Relaxed structures: Im-3m W(110) on Cmcm Zr3AlN(001)

11 cells of W(110) on 4 of Zr3AlN(001), with [3-3-1] along [100]; the film is strained by +2.7% and −2.8% in the plane and +0.2% along its normal. The learned potential PET-MAD placed the film on the substrate, for up to three pairs of terminations. DFT then relaxed up to 6 Å on each side of the interface, with the rest of the substrate held and the rest of the film rigid, and the same atoms of each slab alone.

The interface (Al12N12W66Zr36), relaxed in r2SCAN+rVV10:
126
Lattice="-6.7223 0 0 0 -11.5269 0 0 0 38.4" pbc="T T F"
Zr -3.362 -7.25 6.736
Zr -0.001 -7.25 6.736
Zr -5.043 -1.487 6.736
Zr -1.681 -1.487 6.736
N -5.047 -5.873 6.968
N -1.686 -5.873 6.968
N -3.367 -0.11 6.968
N -0.006 -0.11 6.968
Zr -5.045 -10.139 7.42
Zr -1.683 -10.139 7.42
Zr -3.364 -4.376 7.42
Zr -0.003 -4.376 7.42
Al -6.721 -8.652 9.239
Al -3.359 -8.652 9.239
Al -5.04 -2.889 9.239
Al -1.679 -2.889 9.239
Zr -5.041 -6.316 9.295
Zr -1.68 -6.316 9.295
Zr -6.721 -0.553 9.295
Zr -3.36 -0.553 9.295
Zr -5.043 -10.065 11.125
Zr -1.682 -10.065 11.125
Zr -3.362 -4.301 11.125
Zr -0.001 -4.301 11.125
N -5.042 -5.763 11.511
N -1.681 -5.763 11.511
N -3.361 0 11.511
N 0 0 11.511
Zr -3.361 -7.226 11.893
Zr 0 -7.226 11.893
Zr -5.042 -1.463 11.893
Zr -1.681 -1.463 11.893
Zr -3.351 -11.004 13.728
Zr -0.013 -10.993 13.723
Al -5.053 -8.657 13.72
Al -1.684 -8.674 13.768
Zr -1.686 -5.253 13.764
Zr -5.042 -5.23 13.764
Al -3.349 -2.927 13.788
Al -0.013 -2.924 13.756
Zr -3.396 -7.206 15.622
Zr -0.003 -7.237 15.643
Zr -5.063 -1.482 15.647
Zr -1.653 -1.439 15.64
N -0.014 -11.509 15.921
N -3.343 -0.012 15.929
N -1.698 -5.759 16.025
N -5.049 -5.749 15.98
Zr -5.036 -10.078 16.183
Zr -0.022 -4.313 16.343
Zr -1.698 -10.019 16.39
Zr -3.329 -4.258 16.53
Zr -1.79 -6.747 18.156
Zr -5.011 -6.287 18.221
Zr -3.393 -0.707 18.159
Al -1.383 -2.617 18.311
Zr -6.513 -0.155 18.259
Al -3.673 -9.132 18.401
Al -6.522 -8.686 18.398
Al -5.222 -3.028 18.421
W -1.872 -9.014 20.461
W -0.686 -3.863 20.494
W -3.132 -2.729 20.497
W -3.767 -11.037 20.609
W -4.348 -7.91 20.59
W -0.085 -6.944 20.578
W -2.566 -5.808 20.605
W -4.96 -4.763 20.608
W -5.582 -1.637 20.601
W -1.347 -0.69 20.562
W -6.186 -10.053 20.66
W -1.605 -10.573 22.8
W -4.023 -9.528 22.789
W -6.494 -8.489 22.799
W -2.205 -7.445 22.789
W -4.664 -6.391 22.81
W -0.38 -5.332 22.803
W -2.814 -4.288 22.782
W -5.271 -3.247 22.776
W -1.003 -2.214 22.777
W -3.438 -1.159 22.787
W -5.89 -0.11 22.817
W -3.741 -11.108 25.023
W -6.18 -10.057 25.028
W -1.904 -9.011 25.026
W -4.348 -7.965 25.029
W -0.074 -6.911 25.03
W -2.519 -5.864 25.023
W -4.959 -4.817 25.027
W -0.682 -3.768 25.021
W -3.133 -2.725 25.022
W -5.577 -1.679 25.025
W -1.302 -0.629 25.021
W -1.601 -10.583 27.267
W -4.045 -9.535 27.267
W -6.49 -8.487 27.267
W -2.212 -7.439 27.267
W -4.657 -6.392 27.267
W -0.379 -5.344 27.267
W -2.823 -4.296 27.267
W -5.268 -3.248 27.267
W -0.99 -2.2 27.267
W -3.434 -1.152 27.267
W -5.879 -0.104 27.267
W -3.739 -11.109 29.497
W -6.183 -10.061 29.497
W -1.905 -9.013 29.497
W -4.35 -7.966 29.497
W -0.072 -6.918 29.497
W -2.517 -5.87 29.497
W -4.961 -4.822 29.497
W -0.683 -3.774 29.497
W -3.128 -2.726 29.497
W -5.572 -1.678 29.497
W -1.294 -0.63 29.497
W -1.602 -10.586 31.649
W -4.047 -9.539 31.649
W -6.491 -8.491 31.649
W -2.213 -7.443 31.649
W -4.658 -6.395 31.649
W -0.38 -5.347 31.649
W -2.825 -4.299 31.649
W -5.269 -3.251 31.649
W -0.991 -2.203 31.649
W -3.436 -1.155 31.649
W -5.88 -0.107 31.649

The strained slab of Im-3m W(110) alone (W66), relaxed in r2SCAN+rVV10:
66
Lattice="-6.7223 0 0 0 -11.5269 0 0 0 25.6" pbc="T T F"
W -3.76 -11.116 7.277
W -6.205 -10.068 7.277
W -1.927 -9.02 7.278
W -4.372 -7.972 7.277
W -0.094 -6.924 7.277
W -2.538 -5.876 7.277
W -4.983 -4.829 7.277
W -0.705 -3.78 7.277
W -3.149 -2.733 7.277
W -5.594 -1.685 7.277
W -1.316 -0.637 7.277
W -1.622 -10.591 9.441
W -4.067 -9.543 9.441
W -6.511 -8.495 9.441
W -2.233 -7.447 9.441
W -4.678 -6.399 9.441
W -0.4 -5.351 9.441
W -2.844 -4.303 9.441
W -5.289 -3.255 9.441
W -1.011 -2.208 9.441
W -3.455 -1.16 9.441
W -5.9 -0.112 9.441
W -3.761 -11.114 11.678
W -6.205 -10.066 11.678
W -1.928 -9.019 11.678
W -4.372 -7.971 11.678
W -0.094 -6.923 11.678
W -2.539 -5.875 11.678
W -4.983 -4.827 11.678
W -0.705 -3.779 11.678
W -3.15 -2.731 11.678
W -5.594 -1.683 11.678
W -1.317 -0.635 11.678
W -1.622 -10.59 13.921
W -4.067 -9.542 13.921
W -6.511 -8.494 13.921
W -2.233 -7.446 13.921
W -4.678 -6.398 13.921
W -0.4 -5.35 13.921
W -2.844 -4.302 13.921
W -5.289 -3.254 13.921
W -1.011 -2.206 13.921
W -3.455 -1.159 13.921
W -5.9 -0.111 13.921
W -3.76 -11.116 16.151
W -6.205 -10.068 16.151
W -1.927 -9.02 16.151
W -4.371 -7.972 16.151
W -0.093 -6.924 16.151
W -2.538 -5.876 16.151
W -4.982 -4.828 16.151
W -0.704 -3.78 16.151
W -3.149 -2.732 16.151
W -5.593 -1.685 16.151
W -1.315 -0.637 16.151
W -1.623 -10.593 18.303
W -4.068 -9.545 18.303
W -6.512 -8.497 18.303
W -2.235 -7.449 18.303
W -4.679 -6.401 18.303
W -0.401 -5.353 18.303
W -2.846 -4.305 18.303
W -5.29 -3.257 18.303
W -1.012 -2.21 18.303
W -3.457 -1.162 18.303
W -5.901 -0.114 18.303

The interface (Al12N12W66Zr36), relaxed in r2SCAN+rVV10:
126
Lattice="-6.7223 0 0 0 -11.5269 0 0 0 38.4" pbc="T T F"
Al -3.362 -8.665 6.608
Al 0 -8.665 6.608
Al -5.042 -2.901 6.608
Al -1.681 -2.901 6.608
Zr -5.045 -6.263 6.82
Zr -1.684 -6.263 6.82
Zr -3.365 -0.499 6.82
Zr -0.004 -0.499 6.82
Zr -5.044 -10.049 8.551
Zr -1.683 -10.049 8.551
Zr -3.364 -4.286 8.551
Zr -0.002 -4.286 8.551
N -5.045 -5.781 8.955
N -1.683 -5.781 8.955
N -3.364 -0.018 8.955
N -0.003 -0.018 8.955
Zr -3.363 -7.239 9.312
Zr -0.002 -7.239 9.312
Zr -5.044 -1.475 9.312
Zr -1.683 -1.475 9.312
Zr -3.361 -10.998 11.162
Zr 0 -10.998 11.162
Al -5.042 -8.679 11.181
Al -1.681 -8.679 11.181
Zr -5.042 -5.234 11.162
Zr -1.681 -5.234 11.162
Al -3.361 -2.915 11.181
Al 0 -2.915 11.181
Zr -3.361 -7.226 13.023
Zr 0 -7.226 13.023
Zr -5.042 -1.463 13.023
Zr -1.681 -1.463 13.023
N -5.042 -5.763 13.405
N -1.681 -5.763 13.405
N -3.361 0 13.405
N 0 0 13.405
Zr -5.042 -10.056 13.803
Zr -1.683 -10.066 13.78
Zr -3.366 -4.299 13.798
Zr -0.001 -4.295 13.793
Zr -5.069 -6.273 15.634
Zr -0.021 -0.497 15.634
Al -3.317 -8.677 15.72
Al -0.062 -8.662 15.72
Zr -1.669 -6.209 15.668
Al -5.045 -2.913 15.728
Al -1.692 -2.912 15.749
Zr -3.344 -0.485 15.651
N -5.012 -5.785 17.696
N -6.655 -0.014 17.707
N -3.402 -11.496 17.763
Zr -5.098 -10.059 17.794
Zr -1.702 -10.045 17.927
N -1.717 -5.744 17.861
Zr -0.027 -4.361 17.887
Zr -3.407 -4.23 17.899
Zr -3.306 -7.192 18.221
Zr -6.66 -7.296 18.325
Zr -4.961 -1.486 18.257
Zr -1.612 -1.407 18.34
W -3.962 -10.488 20.59
W -6.368 -9.353 20.593
W -2.093 -8.407 20.608
W -5.154 -4.124 20.586
W -0.884 -3.096 20.597
W -4.563 -7.324 20.715
W -2.744 -5.23 20.677
W -3.339 -2.136 20.662
W -1.513 -11.442 20.771
W -0.29 -6.173 20.772
W -5.825 -0.95 20.768
W -6.071 -10.956 22.902
W -1.799 -9.91 22.884
W -4.241 -8.88 22.867
W -6.704 -7.845 22.888
W -2.419 -6.775 22.899
W -4.857 -5.722 22.903
W -0.572 -4.671 22.886
W -3.024 -3.642 22.871
W -5.473 -2.6 22.878
W -1.211 -1.554 22.908
W -3.643 -0.479 22.902
W -1.498 -11.491 25.128
W -3.936 -10.443 25.12
W -6.386 -9.398 25.122
W -2.111 -8.348 25.125
W -4.559 -7.3 25.116
W -0.279 -6.254 25.125
W -2.714 -5.203 25.119
W -5.163 -4.161 25.119
W -0.888 -3.111 25.125
W -3.338 -2.065 25.122
W -5.779 -1.014 25.122
W -6.081 -10.971 27.362
W -1.803 -9.923 27.362
W -4.248 -8.875 27.362
W -6.692 -7.827 27.362
W -2.414 -6.779 27.362
W -4.859 -5.732 27.362
W -0.581 -4.684 27.362
W -3.026 -3.636 27.362
W -5.47 -2.588 27.362
W -1.192 -1.54 27.362
W -3.637 -0.492 27.362
W -1.497 -11.497 29.592
W -3.941 -10.449 29.592
W -6.386 -9.401 29.592
W -2.108 -8.353 29.592
W -4.552 -7.306 29.592
W -0.275 -6.258 29.592
W -2.719 -5.21 29.592
W -5.163 -4.162 29.592
W -0.886 -3.114 29.592
W -3.33 -2.066 29.592
W -5.775 -1.018 29.592
W -6.083 -10.974 31.744
W -1.805 -9.926 31.744
W -4.249 -8.879 31.744
W -6.694 -7.831 31.744
W -2.416 -6.783 31.744
W -4.86 -5.735 31.744
W -0.583 -4.687 31.744
W -3.027 -3.639 31.744
W -5.471 -2.591 31.744
W -1.194 -1.543 31.744
W -3.638 -0.495 31.744
